Relaxed structures from a DFT study of these cases:
- an O vacancy with added Se near the interface of amorphous SiO2 on amorphous InGaZnO4 (model 2)
- an O vacancy near the interface of amorphous SiO2 on amorphous InGaZnO4 (model 2)

They can include metastable forms and reference structures, such as a clean host or a free molecule. Learned potentials proposed many of the starting structures, and made any amorphous part.

A periodic cell (Ga20In20O149SeSi35Zn20, charge +1, net moment 1 μB), relaxed in r2SCAN:
245
Lattice="11 0 0 0 11 0 0 0 26.7144" pbc="T T T"
O 4.764 3.182 0.019
In 0.008 9.035 0.021
In 8.476 5.888 0.141
O 3.508 9.055 0.101
Zn 9.047 1.171 0.233
O 7.03 1.518 0.215
Zn 10.757 3.524 0.59
O 7.237 4.036 0.604
O 6.693 6.959 0.724
O 6.794 9.527 0.892
Zn 5.914 0.224 0.966
O 9.759 10.538 0.97
Ga 2.551 10.508 1.074
Zn 2.68 7.567 1.218
O 9.725 7.778 1.226
Zn 2.374 2.53 1.712
O 3.966 6.242 1.689
O 4.239 0.042 1.753
O 9.593 2.427 1.809
O 1.453 9.166 1.802
O 1.065 4.077 1.984
O 1.639 0.83 2.142
O 9.133 5.343 2.105
In 8.493 9.227 2.218
Zn 10.734 6.592 2.338
Zn 10.591 0.705 2.421
In 7.921 3.451 2.574
In 5.734 6.667 2.569
O 1.501 6.838 2.947
O 3.505 3.296 3.01
In 2.836 5.233 3.155
O 6.63 1.996 3.322
O 7.488 7.647 3.427
Ga 4.585 10.24 3.406
O 8.966 10.791 3.512
O 6.774 5.088 3.625
Ga 1.664 8.594 3.624
In 0.065 3.584 3.725
O 3.566 8.737 3.694
O 6.381 10.171 3.73
Ga 8.521 6.007 3.821
Zn 4.85 2.371 3.974
Zn 1.951 0.829 4.228
O 0.191 1.631 4.232
O 3.891 0.603 4.444
Ga 7.391 0.65 4.368
O 9.177 4.102 4.373
O 4.434 6.24 4.438
O 10.076 6.805 4.408
O 0.947 10.008 4.615
O 1.555 4.64 5.033
Zn 10.12 0.106 5.114
Zn 6.908 8.68 5.086
Ga 5.764 5.16 5.295
Ga 3.739 7.691 5.475
O 1.827 7.777 5.55
O 8.655 1.364 5.569
O 4.633 3.622 5.576
Ga 2.799 3.601 6.04
In 0.288 6.334 6.045
O 5.045 8.991 5.955
O 6.663 6.78 6.111
O 8.318 9.596 6.08
O 6.199 0.939 6.164
O 2.399 1.787 6.215
In 9.048 3.266 6.342
In 4.334 0.019 6.437
O 7.087 4.279 6.368
Ga 1.11 9.491 6.454
O 0.005 10.991 6.917
O 9.561 5.364 7.049
Zn 6.137 2.707 7.058
O 4.004 6.701 7.127
Zn 7.899 0.423 7.209
Ga 0.918 1.522 7.341
O 10.908 3.049 7.311
Ga 7.752 5.843 7.288
O 2.709 9.87 7.256
Zn 5.605 7.782 7.509
O 10.904 8.353 7.471
Ga 9.106 8.888 7.534
O 2.815 4.08 7.807
O 8.071 2.286 8.033
O 1.081 6.128 8.145
Ga 2.942 5.872 8.34
O 8.257 7.47 8.356
O 4.42 0.592 8.494
Zn 10.92 4.57 8.512
O 8.455 10.196 8.747
Zn 3.423 2.466 8.753
O 5.428 3.084 8.795
O 1.709 1.522 9.015
O 7.019 5.456 9.031
O 5.464 8.845 9.033
Ga 0.635 7.811 9.244
In 3.514 9.712 9.163
O 2.564 7.746 9.623
Ga 8.621 2.701 9.715
Ga 5.611 4.59 9.832
Ga 8.636 6.231 9.801
O 9.423 4.439 9.911
O 3.877 5.458 9.99
Zn 9.937 10.643 9.97
In 5.47 1.24 10.149
O 0.533 9.555 10.094
O 10.025 1.579 10.154
In 7.167 9.075 10.174
O 10.366 6.919 10.264
Ga 0.746 2.154 10.427
O 1.123 3.987 10.667
O 3.972 2.701 10.785
O 7.319 2.011 10.851
O 3.47 10.641 11.024
Ga 3.401 7.198 11.241
O 7.836 7.228 11.185
Ga 2.894 4.222 11.259
O 6.177 10.592 11.345
Zn 10.749 5.17 11.53
O 8.813 9.853 11.493
O 5.961 4.667 11.688
O 5.113 7.779 11.744
In 1.527 10.255 11.838
O 1.161 1.322 11.967
O 2.617 5.857 12.27
In 7.775 0.631 12.408
In 9.508 8.069 12.402
Zn 5.163 3.079 12.468
O 2.655 8.513 12.469
In 4.563 9.673 12.542
In 6.455 6.446 12.636
O 10.721 6.489 12.904
O 3.275 3.508 13.017
Se 9.155 3.567 13.021
O 6.068 1.726 13.401
Zn 1.309 7.377 13.384
O 0.174 9.226 13.393
In 1.9 2.045 13.79
O 8.017 7.208 13.881
O 1.941 10.968 14.035
O 8.248 10.891 14.219
In 3.178 5.204 14.271
O 5.098 6.207 14.34
O 5.235 10.393 14.291
O 0.037 2.428 14.58
Si 5.437 0.923 14.686
Si 0.781 10.062 14.697
O 3.961 1.626 15.005
O 2.006 6.679 15.147
Si 9.875 3.31 15.193
O 2.411 3.649 15.435
O 10.608 10.852 15.437
Si 8.088 7.525 15.49
Si 9.047 10.436 15.52
Si 5.143 7.144 15.71
O 3.986 8.265 15.672
O 9.014 8.817 15.704
O 1.438 9.094 15.799
O 8.621 2.593 15.906
O 6.56 7.828 15.938
O 6.286 1.241 16.018
O 10.402 4.531 16.112
Si 2.459 7.911 16.128
Si 3.469 2.68 16.163
O 8.615 6.323 16.426
O 4.779 3.513 16.581
Si 7.69 1.551 16.752
O 8.471 0.146 16.866
O 4.714 6.117 16.875
O 2.667 1.859 17.258
Si 9.662 5.417 17.27
Si 4.997 4.724 17.624
O 2.44 7.657 17.704
O 6.499 4.715 18.136
O 7.426 2.226 18.194
O 10.611 6.341 18.197
O 8.996 4.373 18.305
O 0.538 0.779 18.361
Si 1.841 1.742 18.625
Si 7.607 3.726 18.782
O 3.918 4.518 18.788
O 1.344 3.171 19.194
Si 2.601 7.886 19.294
O 9.855 9.713 19.321
Si 10.786 0.03 19.593
O 2.886 1.039 19.642
O 3.08 9.379 19.669
Si 10.887 6.565 19.8
O 3.702 6.885 19.894
O 1.186 7.505 19.958
Si 3.856 5.318 20.206
O 9.849 1.114 20.37
O 7.44 3.732 20.375
O 0.11 5.11 20.499
O 9.702 7.402 20.537
Si 2.586 10.69 20.486
Si 1.23 3.938 20.625
O 0.985 10.588 20.605
Si 9.277 8.96 20.68
O 5.256 5.179 20.935
O 2.627 4.669 21.011
O 7.682 9.028 21.015
Si 6.496 4.362 21.532
O 0.963 2.793 21.739
Si 9.352 0.585 21.83
O 7.732 0.533 21.914
O 9.82 9.983 21.879
O 3.24 10.876 21.93
Si 7.188 10.014 22.237
O 5.86 3.117 22.336
O 5.592 9.898 22.295
O 7.304 5.421 22.4
O 10.012 1.52 22.964
Si 4.376 10.655 23.037
Si 0.453 2.246 23.168
O 9.639 5.016 23.419
O 8.793 7.423 23.38
Si 8.277 5.891 23.588
O 4.963 1.024 23.67
Si 5.333 2.588 23.74
O 7.794 9.745 23.724
O 1.375 1.204 24.023
O 3.961 3.336 24.24
O 0.492 3.48 24.195
O 3.738 9.8 24.239
O 0.977 5.996 24.279
Si 8.852 8.697 24.378
Si 10.806 4.894 24.499
O 6.494 2.907 24.833
O 3.277 7.263 24.841
O 10.298 9.202 24.812
O 7.615 5.671 25.014
Si 3.984 8.643 25.33
Si 2.072 6.343 25.414
O 5.587 8.42 25.413
Si 1.203 1.256 25.646
Si 3.467 3.504 25.765
O 8.159 8.238 25.798
O 2.728 4.922 25.971
O 10.274 4.918 26.052
O 10.792 1.84 26.188
O 2.393 2.323 26.271
O 1.515 10.792 26.252
Si 6.389 2.977 26.448
Si 6.723 8.303 26.527
O 1.311 7.152 26.592

A periodic cell (Ga20In20O149SeSi35Zn20, charge +3, net moment 1 μB), relaxed in r2SCAN:
245
Lattice="11 0 0 0 11 0 0 0 26.7144" pbc="T T T"
In 0.053 9.038 0.039
O 4.751 3.175 0.057
In 8.428 5.812 0.061
O 3.539 9.055 0.1
Zn 9.041 1.236 0.225
O 7.035 1.51 0.238
Zn 10.789 3.545 0.58
O 7.233 4.02 0.609
O 6.693 6.917 0.728
Zn 5.903 0.162 0.845
O 6.824 9.494 0.863
O 9.767 10.61 1.022
Ga 2.588 10.507 1.065
Zn 2.713 7.566 1.202
O 9.78 7.883 1.291
O 4.271 0.054 1.734
Zn 2.384 2.551 1.696
O 3.987 6.233 1.693
O 9.623 2.456 1.816
O 1.497 9.179 1.804
O 1.084 4.101 1.98
O 1.659 0.839 2.144
O 9.141 5.394 2.066
In 8.476 9.233 2.236
Zn 10.77 6.607 2.297
Zn 10.62 0.741 2.439
In 7.963 3.495 2.57
In 5.753 6.664 2.576
O 1.526 6.857 2.95
O 3.438 3.276 3.093
In 2.85 5.251 3.145
O 6.67 2.069 3.349
O 7.499 7.672 3.434
Ga 4.659 10.253 3.378
O 9.065 10.843 3.471
Ga 1.711 8.614 3.611
In 0.109 3.602 3.731
O 6.826 5.118 3.65
O 3.626 8.758 3.685
O 6.473 10.213 3.709
Ga 8.562 6.049 3.8
Zn 4.881 2.41 3.946
Zn 2.011 0.858 4.216
O 0.203 1.62 4.181
O 3.966 0.612 4.42
Ga 7.387 0.726 4.392
O 9.223 4.136 4.366
O 4.49 6.257 4.447
O 10.109 6.841 4.399
O 0.983 10.033 4.599
O 1.584 4.681 5.025
Zn 10.131 0.05 5.133
Zn 6.97 8.696 5.097
Ga 5.83 5.205 5.319
Ga 3.797 7.722 5.454
O 1.885 7.816 5.538
O 8.717 1.377 5.555
O 4.711 3.643 5.577
O 5.117 9.018 5.94
Ga 2.864 3.64 5.984
In 0.339 6.373 6.009
O 8.46 9.609 5.991
O 6.269 0.985 6.142
O 2.408 1.837 6.09
O 6.743 6.836 6.164
In 9.06 3.318 6.328
In 4.415 0.04 6.402
O 7.128 4.346 6.431
Ga 1.181 9.511 6.43
O 0.052 0.011 6.885
Zn 6.142 2.765 7.063
O 9.597 5.422 7.062
O 4.047 6.725 7.115
Zn 7.943 0.504 7.211
Ga 0.968 1.558 7.245
O 2.777 9.929 7.212
O 10.936 3.071 7.254
Ga 7.805 5.902 7.368
Zn 5.628 7.801 7.514
O 10.974 8.399 7.475
Ga 9.188 8.945 7.5
O 2.896 4.095 7.76
O 8.089 2.347 8.034
O 1.134 6.166 8.097
Ga 2.978 5.88 8.31
O 4.524 0.662 8.448
Zn 10.968 4.609 8.414
O 8.351 7.585 8.45
Zn 3.492 2.508 8.729
O 8.51 10.28 8.668
O 5.516 3.165 8.833
O 1.8 1.486 8.892
O 5.505 8.883 9.02
O 7.048 5.62 9.124
In 3.574 9.775 9.111
Ga 0.685 7.868 9.238
O 2.595 7.821 9.58
Ga 8.633 2.754 9.725
O 9.408 4.502 9.904
Ga 5.652 4.67 9.874
Ga 8.688 6.37 9.92
Zn 9.997 10.757 9.881
O 3.882 5.511 10.014
O 10.092 1.68 10.052
In 7.247 9.147 10.072
O 0.554 9.636 10.062
In 5.508 1.314 10.158
Ga 0.826 2.219 10.236
O 1.259 4.037 10.33
O 10.499 6.903 10.306
O 4.002 2.745 10.772
O 7.388 2.066 10.926
O 3.533 10.724 10.953
Ga 2.896 4.265 11.226
Zn 10.85 5.136 11.15
Ga 3.352 7.226 11.208
O 7.915 7.407 11.331
O 6.189 10.594 11.287
O 8.837 10.082 11.398
O 5.989 4.695 11.721
In 1.585 10.42 11.722
O 1.265 1.5 11.813
O 5.068 7.737 11.754
O 2.42 5.96 12.241
In 7.676 0.614 12.441
O 2.602 8.623 12.388
In 4.568 9.662 12.445
Zn 5.117 3.128 12.498
In 6.452 6.463 12.683
In 9.106 8.609 12.832
O 3.233 3.607 12.979
O 6.006 1.698 13.378
Se 10.88 5.254 13.436
Zn 1.367 7.455 13.396
O 0.058 8.931 13.567
In 1.568 2.197 13.741
O 1.613 0.029 13.817
O 9.313 4.53 14.035
O 7.978 7.255 14.025
O 8.349 10.408 14.051
O 5.218 10.347 14.21
In 3.084 5.195 14.322
O 5.059 6.175 14.332
O 10.665 2.286 14.448
Si 5.297 0.882 14.635
Si 0.721 10.014 14.684
O 3.806 1.526 14.911
O 2.054 6.792 15.146
Si 9.739 3.358 15.164
O 2.276 3.551 15.364
O 10.542 10.688 15.503
O 8.315 2.693 15.614
Si 8.983 10.311 15.575
Si 8.092 7.369 15.684
O 1.675 9.258 15.71
Si 5.107 6.973 15.786
O 4.11 8.236 15.806
O 6.146 1.18 15.958
O 8.863 8.748 15.974
Si 3.311 2.544 16.104
O 6.572 7.419 16.206
Si 2.54 7.996 16.165
O 10.446 4.161 16.402
O 8.855 6.175 16.404
Si 7.554 1.638 16.601
O 4.617 3.341 16.583
O 8.376 0.256 16.705
O 4.419 5.894 16.781
O 2.478 1.747 17.183
Si 9.76 5.254 17.394
Si 4.879 4.571 17.596
O 2.329 7.769 17.721
O 6.43 4.702 17.934
O 7.374 2.264 18.065
O 10.709 6.213 18.275
O 0.429 0.729 18.392
O 8.909 4.415 18.467
Si 1.745 1.677 18.614
Si 7.485 3.742 18.723
O 3.977 4.335 18.886
O 1.306 3.122 19.201
Si 2.568 7.856 19.321
O 9.8 9.665 19.372
O 2.83 0.968 19.584
Si 10.731 10.978 19.648
O 3.679 6.783 19.739
O 3.087 9.313 19.769
Si 10.897 6.493 19.883
O 1.193 7.439 20.044
Si 3.829 5.261 20.223
O 7.178 3.681 20.281
O 9.811 1.059 20.444
Si 2.559 10.659 20.501
Si 1.206 3.872 20.645
O 0.077 5.039 20.591
O 9.693 7.344 20.57
O 0.958 10.535 20.625
Si 9.253 8.896 20.734
O 2.588 4.633 21.02
O 5.171 5.249 21.067
O 7.659 8.965 21.072
Si 6.424 4.369 21.531
O 0.967 2.708 21.747
Si 9.337 0.524 21.904
O 9.801 9.916 21.941
O 3.219 10.917 21.935
O 7.719 0.476 22.005
O 7.378 5.39 22.299
O 5.558 9.875 22.311
Si 7.154 9.958 22.281
O 5.84 3.127 22.373
O 10.016 1.462 23.029
Si 4.348 10.653 23.039
Si 0.458 2.199 23.185
O 9.655 4.954 23.401
O 8.866 7.371 23.399
Si 8.298 5.841 23.533
O 4.945 1.008 23.696
Si 5.313 2.571 23.758
O 7.738 9.647 23.774
O 1.391 1.17 24.051
O 0.521 3.45 24.202
O 3.719 9.782 24.241
O 3.946 3.324 24.267
O 0.977 5.982 24.29
Si 8.849 8.644 24.394
Si 10.819 4.862 24.482
O 6.473 2.877 24.859
O 7.578 5.606 24.933
O 3.281 7.241 24.866
O 10.255 9.244 24.872
Si 3.994 8.627 25.319
Si 2.068 6.327 25.426
O 5.598 8.394 25.41
Si 1.204 1.244 25.662
Si 3.459 3.497 25.785
O 8.182 8.116 25.814
O 2.71 4.908 26.007
O 10.264 4.904 26.034
O 10.798 1.839 26.208
O 2.393 2.307 26.304
O 1.502 10.779 26.281
Si 6.371 2.958 26.464
Si 6.735 8.249 26.516
O 1.31 7.146 26.609

A periodic cell (Ga20In20O149SeSi35Zn20, charge +1, net moment 1 μB), relaxed in r2SCAN:
245
Lattice="11 0 0 0 11 0 0 0 26.7144" pbc="T T T"
O 4.768 3.176 0.037
In 0.016 9.036 0.008
In 8.475 5.878 0.114
O 3.525 9.046 0.086
Zn 9.051 1.182 0.231
O 7.041 1.516 0.206
Zn 10.772 3.529 0.597
O 7.244 4.037 0.6
O 6.686 6.94 0.711
Zn 5.923 0.201 0.907
O 6.819 9.515 0.859
O 9.771 10.546 0.951
Ga 2.569 10.504 1.062
Zn 2.697 7.566 1.208
O 9.741 7.794 1.221
O 4.259 0.043 1.717
Zn 2.384 2.54 1.726
O 3.989 6.246 1.686
O 9.603 2.434 1.798
O 1.471 9.167 1.786
O 1.078 4.089 1.986
O 1.658 0.83 2.123
O 9.144 5.361 2.086
In 8.512 9.245 2.207
Zn 10.76 6.602 2.311
Zn 10.611 0.72 2.403
In 7.954 3.48 2.569
In 5.755 6.68 2.573
O 1.524 6.85 2.938
O 3.503 3.303 3.038
In 2.86 5.251 3.15
O 6.661 2.031 3.305
O 7.509 7.669 3.415
Ga 4.623 10.255 3.373
O 8.99 10.822 3.488
O 6.809 5.115 3.644
Ga 1.695 8.611 3.604
In 0.101 3.605 3.747
O 3.602 8.752 3.667
O 6.419 10.195 3.7
Ga 8.552 6.037 3.808
Zn 4.89 2.401 3.96
Zn 1.987 0.847 4.193
O 0.219 1.645 4.213
Ga 7.421 0.683 4.341
O 3.933 0.623 4.4
O 9.207 4.14 4.369
O 4.481 6.269 4.44
O 10.106 6.841 4.383
O 0.978 10.031 4.583
O 1.593 4.681 5.02
Zn 10.137 0.123 5.088
Zn 6.944 8.707 5.073
Ga 5.816 5.211 5.319
O 8.686 1.405 5.548
Ga 3.776 7.726 5.455
O 1.867 7.814 5.528
O 4.696 3.653 5.567
O 5.083 9.024 5.935
Ga 2.856 3.64 6
In 0.323 6.38 6.013
O 8.366 9.622 6.042
O 6.233 0.994 6.122
O 2.438 1.83 6.133
O 6.728 6.839 6.153
In 9.045 3.311 6.333
In 4.379 0.061 6.391
O 7.113 4.351 6.431
Ga 1.152 9.522 6.42
O 0.031 0.011 6.878
O 9.586 5.418 7.048
Zn 6.141 2.754 7.054
O 4.036 6.726 7.112
Zn 7.914 0.483 7.174
Ga 0.958 1.548 7.24
O 10.935 3.069 7.244
O 2.753 9.925 7.206
Ga 7.794 5.909 7.364
Zn 5.619 7.82 7.502
O 10.95 8.393 7.457
Ga 9.166 8.955 7.503
O 2.88 4.106 7.772
O 8.071 2.336 8.036
O 1.117 6.169 8.098
Ga 2.966 5.894 8.316
O 4.505 0.655 8.446
Zn 10.958 4.604 8.404
O 8.349 7.571 8.442
Zn 3.478 2.497 8.717
O 8.501 10.287 8.684
O 5.49 3.171 8.815
O 1.783 1.481 8.897
O 5.489 8.873 9.031
O 7.043 5.615 9.123
In 3.559 9.774 9.105
Ga 0.671 7.87 9.229
O 2.584 7.807 9.576
Ga 8.62 2.762 9.719
O 9.408 4.509 9.894
Ga 5.646 4.668 9.866
Ga 8.678 6.375 9.92
Zn 9.995 10.765 9.875
O 3.876 5.512 10.017
O 0.553 9.637 10.045
In 5.522 1.316 10.132
O 10.08 1.69 10.052
In 7.239 9.161 10.079
Ga 0.814 2.217 10.239
O 1.256 4.033 10.335
O 10.494 6.915 10.32
O 3.992 2.729 10.768
O 7.373 2.102 10.933
O 3.519 10.713 10.958
Zn 10.849 5.146 11.135
Ga 2.901 4.25 11.213
Ga 3.347 7.226 11.207
O 7.912 7.411 11.336
O 6.195 10.608 11.305
O 8.857 10.108 11.416
O 5.966 4.691 11.722
In 1.575 10.41 11.72
O 1.233 1.488 11.821
O 5.056 7.73 11.776
O 2.424 5.948 12.248
In 7.703 0.636 12.441
O 2.588 8.613 12.395
In 4.576 9.667 12.441
Zn 5.121 3.102 12.474
In 6.459 6.458 12.678
In 9.111 8.614 12.827
O 3.225 3.584 12.976
O 6.024 1.711 13.409
Se 10.926 5.204 13.428
Zn 1.349 7.441 13.392
O 0.064 8.92 13.617
In 1.591 2.202 13.732
O 1.621 0.03 13.834
O 8.009 7.231 14.045
O 9.357 4.495 14.06
O 8.349 10.389 14.085
O 5.19 10.354 14.228
In 3.094 5.21 14.284
O 5.065 6.17 14.359
O 10.72 2.259 14.528
Si 5.308 0.885 14.646
Si 0.735 10.014 14.705
O 3.822 1.544 14.931
Si 9.775 3.338 15.197
O 2.066 6.801 15.157
O 2.308 3.591 15.382
O 10.553 10.672 15.539
Si 8.994 10.288 15.595
O 8.347 2.681 15.651
Si 8.108 7.359 15.693
O 1.7 9.28 15.748
Si 5.121 6.975 15.802
O 4.127 8.239 15.835
O 6.159 1.171 15.978
O 8.88 8.728 16.022
Si 3.333 2.576 16.106
O 6.587 7.425 16.219
Si 2.552 8.001 16.169
O 10.465 4.154 16.441
O 8.845 6.155 16.435
Si 7.571 1.619 16.616
O 4.65 3.348 16.606
O 8.386 0.235 16.733
O 4.456 5.916 16.833
O 2.502 1.78 17.193
Si 9.764 5.246 17.415
Si 4.899 4.577 17.616
O 2.343 7.759 17.731
O 6.447 4.693 17.984
O 7.391 2.249 18.084
O 10.715 6.214 18.29
O 0.451 0.746 18.387
O 8.927 4.405 18.502
Si 1.763 1.698 18.612
Si 7.505 3.721 18.748
O 3.978 4.341 18.897
O 1.317 3.136 19.211
Si 2.581 7.86 19.326
O 9.819 9.676 19.355
O 2.844 0.981 19.584
Si 10.748 10.991 19.635
O 3.688 6.792 19.772
O 3.098 9.321 19.77
Si 10.908 6.503 19.891
O 1.204 7.45 20.052
Si 3.842 5.263 20.234
O 7.202 3.65 20.31
O 9.825 1.075 20.424
Si 2.573 10.671 20.498
O 0.093 5.053 20.608
O 9.701 7.361 20.565
O 0.971 10.546 20.616
Si 1.217 3.881 20.659
Si 9.26 8.914 20.716
O 2.601 4.637 21.036
O 7.664 8.991 21.042
O 5.194 5.238 21.063
Si 6.42 4.328 21.548
O 0.974 2.71 21.748
Si 9.341 0.541 21.883
O 9.809 9.937 21.914
O 3.236 10.932 21.929
O 7.722 0.497 21.964
O 5.568 9.889 22.297
Si 7.165 9.979 22.261
O 5.793 3.082 22.351
O 7.357 5.321 22.361
O 10.014 1.476 23.011
Si 4.354 10.647 23.043
Si 0.46 2.204 23.189
O 9.668 4.988 23.41
O 8.78 7.377 23.355
Si 8.29 5.835 23.565
O 4.949 0.989 23.725
O 7.77 9.688 23.743
Si 5.304 2.559 23.768
O 1.391 1.174 24.042
O 0.516 3.458 24.191
O 3.705 9.753 24.21
O 3.936 3.313 24.262
O 0.999 5.974 24.277
Si 8.85 8.643 24.367
Si 10.828 4.872 24.495
O 6.478 2.901 24.837
O 10.294 9.155 24.796
O 3.301 7.224 24.852
O 7.618 5.615 24.985
Si 3.991 8.62 25.316
Si 2.082 6.324 25.423
O 5.598 8.418 25.392
Si 1.21 1.242 25.663
Si 3.463 3.489 25.79
O 8.166 8.163 25.787
O 2.721 4.904 26.001
O 10.285 4.908 26.043
O 10.802 1.839 26.19
O 2.399 2.302 26.293
O 1.515 10.772 26.251
Si 6.392 2.975 26.453
Si 6.729 8.279 26.512
O 1.319 7.146 26.589

A periodic cell (Ga20In20O149SeSi35Zn20, charge +2), relaxed in HSE06:
245
Lattice="11 0 0 0 11 0 0 0 26.7144" pbc="T T T"
O 4.764 3.168 0.033
In 0.029 9.057 0.014
In 8.422 5.778 0.061
O 3.544 9.066 0.064
Zn 9.05 1.187 0.207
O 7.019 1.48 0.207
Zn 10.779 3.534 0.591
O 7.239 3.987 0.599
O 6.709 6.895 0.71
Zn 5.912 0.117 0.838
O 6.847 9.462 0.869
O 9.784 10.572 0.952
Ga 2.585 10.523 1.057
Zn 2.726 7.59 1.189
O 9.806 7.864 1.278
O 4.278 0.025 1.725
Zn 2.396 2.576 1.719
O 4.016 6.289 1.727
O 9.595 2.442 1.779
O 1.517 9.179 1.792
O 1.069 4.108 1.996
O 1.687 0.856 2.124
O 9.13 5.381 2.054
In 8.55 9.257 2.203
Zn 10.793 6.593 2.276
Zn 10.627 0.751 2.379
In 7.975 3.486 2.573
In 5.792 6.685 2.577
O 1.541 6.861 2.964
O 3.483 3.335 3.074
In 2.885 5.287 3.162
O 6.681 2.076 3.353
O 7.518 7.684 3.421
Ga 4.627 10.274 3.389
O 8.99 10.822 3.496
Ga 1.713 8.625 3.603
O 6.835 5.135 3.654
O 3.608 8.778 3.721
O 6.412 10.216 3.742
In 0.13 3.617 3.757
Ga 8.574 6.056 3.777
Zn 4.891 2.421 3.963
Zn 1.994 0.85 4.185
O 0.229 1.661 4.203
Ga 7.44 0.695 4.327
O 3.942 0.637 4.424
O 9.237 4.137 4.357
O 10.122 6.821 4.391
O 4.497 6.284 4.465
O 0.995 10.032 4.594
O 1.596 4.695 5.044
Zn 10.156 0.144 5.077
Zn 6.954 8.723 5.08
Ga 5.842 5.224 5.317
Ga 3.781 7.738 5.471
O 8.685 1.407 5.554
O 4.713 3.679 5.582
O 1.867 7.826 5.563
Ga 2.875 3.657 6
In 0.344 6.381 5.998
O 5.091 9.028 5.973
O 2.437 1.861 6.141
O 8.364 9.622 6.085
O 6.23 1.004 6.166
O 6.731 6.832 6.181
In 9.046 3.309 6.317
In 4.4 0.057 6.399
O 7.139 4.353 6.435
Ga 1.168 9.534 6.431
O 0.05 0.025 6.871
O 9.595 5.438 7.046
Zn 6.151 2.771 7.052
O 4.015 6.757 7.145
Zn 7.922 0.48 7.169
Ga 0.961 1.567 7.235
O 2.766 9.951 7.229
O 10.908 3.067 7.264
Ga 7.807 5.906 7.37
Zn 5.619 7.811 7.514
O 10.962 8.43 7.508
Ga 9.175 8.958 7.53
O 2.899 4.111 7.776
O 8.091 2.333 8.053
O 1.117 6.177 8.109
Ga 2.958 5.887 8.322
Zn 10.936 4.626 8.386
O 4.518 0.655 8.473
O 8.351 7.581 8.468
Zn 3.472 2.495 8.722
O 8.495 10.283 8.715
O 5.511 3.185 8.826
O 1.772 1.498 8.898
O 7.044 5.626 9.131
O 5.495 8.852 9.058
In 3.59 9.765 9.102
Ga 0.66 7.88 9.252
O 2.562 7.835 9.618
Ga 8.64 2.759 9.726
O 9.396 4.513 9.907
Ga 5.641 4.686 9.87
Ga 8.67 6.383 9.93
Zn 9.966 10.777 9.912
O 3.873 5.516 10.028
In 5.556 1.359 10.105
O 10.086 1.695 10.121
In 7.232 9.17 10.078
O 0.491 9.625 10.126
Ga 0.825 2.217 10.254
O 10.481 6.905 10.324
O 1.273 4.023 10.359
O 4.035 2.739 10.779
O 7.391 2.081 10.942
O 3.485 10.662 10.953
Zn 10.858 5.141 11.126
Ga 2.913 4.252 11.227
Ga 3.311 7.239 11.239
O 7.891 7.428 11.346
O 6.155 10.628 11.273
O 8.789 10.099 11.439
O 5.992 4.712 11.72
In 1.568 10.402 11.728
O 1.29 1.49 11.823
O 5.026 7.742 11.802
O 2.415 5.943 12.258
In 7.636 0.619 12.444
O 2.562 8.611 12.434
In 4.545 9.674 12.436
Zn 5.133 3.129 12.492
In 6.425 6.474 12.678
In 9.059 8.636 12.853
O 3.245 3.598 12.98
O 6.021 1.713 13.412
Se 10.938 5.17 13.427
Zn 1.321 7.425 13.42
O 10.996 8.883 13.621
In 1.535 2.188 13.738
O 1.54 0.009 13.817
O 9.365 4.517 14.043
O 7.956 7.26 14.033
O 8.34 10.43 14.074
O 5.221 10.356 14.188
In 3.071 5.18 14.304
O 5.05 6.144 14.344
O 10.659 2.26 14.5
Si 5.303 0.879 14.643
Si 0.687 9.979 14.697
O 3.809 1.502 14.922
Si 9.737 3.349 15.184
O 2.061 6.765 15.161
O 2.276 3.523 15.345
O 10.528 10.642 15.549
O 8.303 2.703 15.624
Si 8.961 10.309 15.595
Si 8.07 7.364 15.688
O 1.679 9.235 15.696
Si 5.093 6.944 15.789
O 4.113 8.218 15.803
O 6.143 1.171 15.974
O 8.799 8.755 16
Si 3.307 2.529 16.096
O 6.556 7.376 16.22
Si 2.543 7.979 16.159
O 10.431 4.154 16.426
O 8.863 6.184 16.395
Si 7.548 1.643 16.608
O 4.6 3.336 16.588
O 8.374 0.269 16.72
O 4.401 5.883 16.794
O 2.484 1.743 17.186
Si 9.749 5.263 17.396
Si 4.867 4.561 17.6
O 2.338 7.768 17.717
O 6.42 4.693 17.921
O 7.377 2.272 18.069
O 10.708 6.216 18.268
O 0.451 0.726 18.392
O 8.888 4.444 18.473
Si 1.764 1.669 18.617
Si 7.475 3.749 18.72
O 3.992 4.328 18.905
O 1.332 3.111 19.21
Si 2.584 7.847 19.313
O 9.822 9.665 19.353
O 2.854 0.953 19.573
Si 10.754 10.972 19.642
O 3.694 6.776 19.734
O 3.106 9.301 19.756
Si 10.91 6.491 19.872
O 1.212 7.425 20.031
Si 3.838 5.261 20.234
O 7.157 3.683 20.272
O 9.838 1.057 20.429
Si 2.583 10.646 20.489
Si 1.216 3.871 20.647
O 0.088 5.035 20.57
O 9.714 7.351 20.552
O 0.984 10.522 20.608
Si 9.271 8.901 20.713
O 2.59 4.642 21.02
O 7.68 8.973 21.042
O 5.169 5.25 21.09
Si 6.419 4.356 21.536
O 0.972 2.717 21.748
Si 9.358 0.523 21.886
O 9.822 9.92 21.909
O 3.249 10.9 21.915
O 7.743 0.475 21.974
O 7.386 5.355 22.301
O 5.592 9.878 22.285
Si 7.188 9.958 22.263
O 5.837 3.107 22.36
O 10.029 1.461 23.009
Si 4.379 10.638 23.019
Si 0.463 2.205 23.186
O 9.671 4.979 23.4
O 8.817 7.367 23.359
Si 8.298 5.833 23.531
O 4.959 0.994 23.678
O 7.78 9.659 23.748
Si 5.321 2.557 23.753
O 1.399 1.186 24.043
O 0.51 3.456 24.19
O 3.754 9.756 24.204
O 3.957 3.309 24.252
O 0.998 5.971 24.286
Si 8.867 8.624 24.373
Si 10.826 4.871 24.487
O 6.48 2.865 24.844
O 3.301 7.237 24.838
O 10.294 9.157 24.819
O 7.591 5.593 24.929
Si 4.013 8.618 25.305
Si 2.092 6.33 25.415
O 5.614 8.386 25.412
Si 1.219 1.26 25.659
Si 3.475 3.496 25.771
O 8.19 8.113 25.789
O 2.752 4.917 25.985
O 10.268 4.907 26.03
O 10.815 1.849 26.19
O 2.402 2.326 26.287
O 1.525 10.795 26.259
Si 6.379 2.932 26.453
Si 6.756 8.233 26.512
O 1.342 7.145 26.592
